Relaxed crystal structures

MgSiAsP (I212121), relaxed in r2SCAN+rVV10:
{"group": "I2_12_12_1", "cell": {"a": 5.766, "b": 5.842, "c": 10.384}, "sites": [["Mg", "4c", 0, 0.25, 0.117], ["Si", "4c", 0, 0.25, 0.621], ["As", "4a", 0.283, 0, 0.25], ["P", "4b", 0.25, 0.5447, 0]]}
